Relaxed surfaces of SbNdTe (P4/nmm)

Miller indices refer to the conventional cell with roughly a = 4.3 Å, c = 9.4 Å. A slab's termination, or an adsorbate's site, needn't be the most stable one. Unless it was free, the lattice is the bulk crystal's, which may come from another functional.

A (110) slab (20 Nd, 20 Sb and 20 Te atoms), relaxed in r2SCAN+rVV10:
60
Lattice="9.5495 0 0 0 12.2172 0 0 0 30.7914" pbc="T T F"
Sb 0.07 1.397 7.947
Sb 0.071 10.797 7.963
Te 3.47 6.104 9.089
Te 6.019 3.072 9.151
Te 6.023 9.127 9.16
Te 3.691 12.205 9.223
Nd 2.766 2.993 9.412
Nd 2.765 9.208 9.439
Nd 6.931 12.208 9.392
Nd 6.7 6.096 9.534
Sb 0.001 4.531 10.713
Sb 0.036 1.551 10.804
Sb 9.539 7.658 10.77
Sb 0.034 10.649 10.841
Nd 6.925 3.034 12.324
Nd 2.62 6.101 12.284
Nd 6.922 9.185 12.33
Nd 2.667 12.209 12.325
Te 3.624 3.05 12.357
Te 5.921 6.106 12.416
Te 3.623 9.154 12.379
Te 5.972 12.215 12.375
Sb 0.006 4.602 13.72
Sb 0.002 7.63 13.728
Sb 0.008 1.486 13.905
Sb 9.54 10.717 13.937
Nd 2.611 3.059 15.372
Te 5.955 3.06 15.387
Te 3.588 6.115 15.375
Nd 6.972 6.113 15.405
Nd 2.578 9.159 15.386
Te 5.961 9.156 15.417
Te 3.594 12.211 15.405
Nd 6.939 12.213 15.419
Sb 9.542 1.569 16.887
Sb 0.009 4.555 16.854
Sb 9.548 7.642 17.063
Sb 9.543 10.669 17.072
Te 5.926 0.004 18.434
Te 3.577 3.056 18.417
Te 5.927 6.118 18.412
Te 3.628 9.165 18.376
Nd 2.625 0.02 18.468
Nd 6.883 3.063 18.466
Nd 2.628 6.086 18.461
Nd 6.929 9.171 18.508
Sb 9.513 1.504 19.987
Sb 9.515 4.622 19.951
Sb 0.011 7.614 20.021
Sb -0.001 10.741 20.078
Nd 2.849 9.175 21.258
Nd 6.783 0.061 21.379
Nd 2.618 3.064 21.399
Nd 6.784 6.064 21.352
Te 5.859 3.066 21.568
Te 3.526 6.144 21.632
Te 3.531 12.2 21.64
Te 6.08 9.167 21.702
Sb 9.48 1.658 22.844
Sb 9.479 4.474 22.828

A (113) slab (10 Nd, 10 Sb and 10 Te atoms), relaxed in r2SCAN+rVV10:
30
Lattice="6.1086 0 0 3.0543 13.2344 0 0 0 27.1134" pbc="T T F"
Te 6.109 3.251 7.77
Nd 3.054 3.942 8.565
Sb 4.674 6.825 9.259
Sb 7.543 6.825 9.261
Te 3.054 1.148 9.839
Nd 3.055 9.623 10.173
Te 6.109 10.431 10.371
Nd 6.108 1.952 10.587
Sb 1.561 4.845 11.397
Sb 4.548 4.846 11.397
Te 3.054 12.284 11.984
Nd 6.109 7.687 12.18
Nd 6.108 12.999 12.678
Te 3.055 8.339 12.893
Sb 1.47 2.661 13.557
Sb 4.638 2.661 13.556
Te 6.108 10.218 14.22
Nd 3.055 5.558 14.435
Nd 3.054 10.87 14.933
Te 6.109 6.273 15.129
Sb 1.561 0.477 15.716
Sb 4.547 0.477 15.716
Nd 6.109 3.37 16.526
Te 3.054 8.126 16.742
Nd 6.108 8.934 16.941
Te 3.054 4.175 17.274
Sb 4.488 11.732 17.854
Sb 7.728 11.732 17.853
Nd 3.054 1.381 18.548
Te 6.109 2.071 19.344

A (321) slab (18 Nd, 18 Sb and 18 Te atoms), relaxed in r2SCAN+rVV10:
54
Lattice="11.3361 0 0 3.1069 13.2222 0 0 0 26.1569" pbc="T T F"
Te 9.463 10.438 7.96
Nd 12.132 11.985 8.145
Sb 8.737 4.508 8.206
Te 13.233 9.176 8.299
Sb 10.307 2.121 8.6
Nd 10.396 7.582 8.963
Te 1.383 5.439 9.218
Nd 4.094 7.193 9.322
Sb 3.971 12.559 9.279
Te 5.022 4.252 9.586
Sb 5.511 10.199 9.854
Nd 2.245 2.469 10.051
Nd 7.381 2.294 10.309
Te 4.688 0.488 10.397
Sb 7.239 7.651 10.361
Sb 8.809 5.291 10.936
Te 11.407 12.438 10.976
Nd 8.583 10.697 11.053
Sb 10.534 2.573 11.44
Nd 2.559 10.388 11.385
Te 11.077 8.678 11.726
Sb 0.803 0.188 12.012
Te 3.335 7.385 12.217
Nd 11.863 5.608 12.337
Nd 5.818 5.403 12.623
Te 3.009 3.623 12.837
Sb 5.594 10.818 12.792
Te 6.681 2.408 13.32
Sb 7.203 8.435 13.365
Nd 3.872 0.628 13.534
Nd 9.164 0.423 13.82
Te 9.462 11.868 13.939
Sb 8.887 5.843 14.144
Te 13.056 10.576 14.431
Sb 10.492 3.458 14.717
Nd 10.239 8.865 14.772
Nd 4.214 8.556 15.103
Sb 0.881 0.74 15.221
Te 12.727 6.815 15.181
Nd 2.309 3.737 15.848
Te 5.002 5.543 15.76
Sb 5.558 11.602 15.796
Nd 7.446 3.562 16.106
Sb 7.286 9.054 16.303
Te 4.668 1.779 16.571
Nd 8.703 12.06 16.835
Te 8.307 0.592 16.939
Sb 8.826 6.695 16.877
Nd 13.738 11.672 17.193
Sb 10.719 3.91 17.557
Te 10.9 10.077 17.858
Sb 0.953 1.523 17.951
Nd 12.001 7.268 18.011
Te 3.335 8.816 18.196

A (321) slab (18 Nd, 18 Sb and 18 Te atoms), relaxed in r2SCAN+rVV10:
54
Lattice="11.3361 0 0 3.1069 13.2222 0 0 0 25.9167" pbc="T T F"
Te 11.398 12.375 7.571
Sb 8.829 5.249 8.077
Nd 13.698 10.391 8.438
Sb 10.454 2.974 8.483
Nd 8.919 10.713 8.474
Te 10.996 8.541 8.564
Te 3.42 7.395 8.719
Sb 0.911 0.084 9.083
Sb 5.605 10.916 9.289
Nd 11.998 5.713 9.53
Nd 5.721 5.34 9.573
Te 2.992 3.622 9.793
Te 6.556 2.354 10.037
Nd 9.036 0.408 10.42
Sb 7.262 8.396 10.389
Nd 3.801 0.677 10.637
Sb 8.774 5.914 10.827
Te 9.431 11.884 11.161
Sb 10.51 3.295 11.329
Te 13.022 10.604 11.351
Nd 4.206 8.619 11.664
Nd 10.247 8.8 11.79
Sb 0.732 0.843 11.868
Te 12.727 6.871 12.299
Te 5.002 5.605 12.526
Sb 5.611 11.552 12.66
Nd 7.478 3.586 12.952
Nd 2.212 3.856 12.965
Sb 7.186 9.112 13.257
Te 4.689 1.837 13.39
Te 8.299 0.571 13.617
Sb 8.958 6.6 14.048
Nd 13.887 11.864 14.127
Nd 8.591 12.046 14.253
Sb 10.516 4.148 14.587
Te 11.112 10.06 14.565
Te 3.366 8.78 14.756
Sb 0.916 1.529 15.09
Nd 5.889 6.765 15.28
Nd 11.99 7.034 15.497
Sb 5.536 12.268 15.528
Te 3.134 5.088 15.88
Te 6.699 3.82 16.124
Nd 3.97 2.102 16.344
Nd 9.028 1.729 16.386
Sb 7.192 9.748 16.628
Sb 8.779 7.358 16.834
Te 6.27 0.047 17.198
Sb 10.572 4.468 17.433
Nd 3.878 9.951 17.442
Te 13.138 12.124 17.353
Nd 10.435 10.273 17.478
Sb 0.861 2.193 17.839
Te 12.735 8.289 18.346
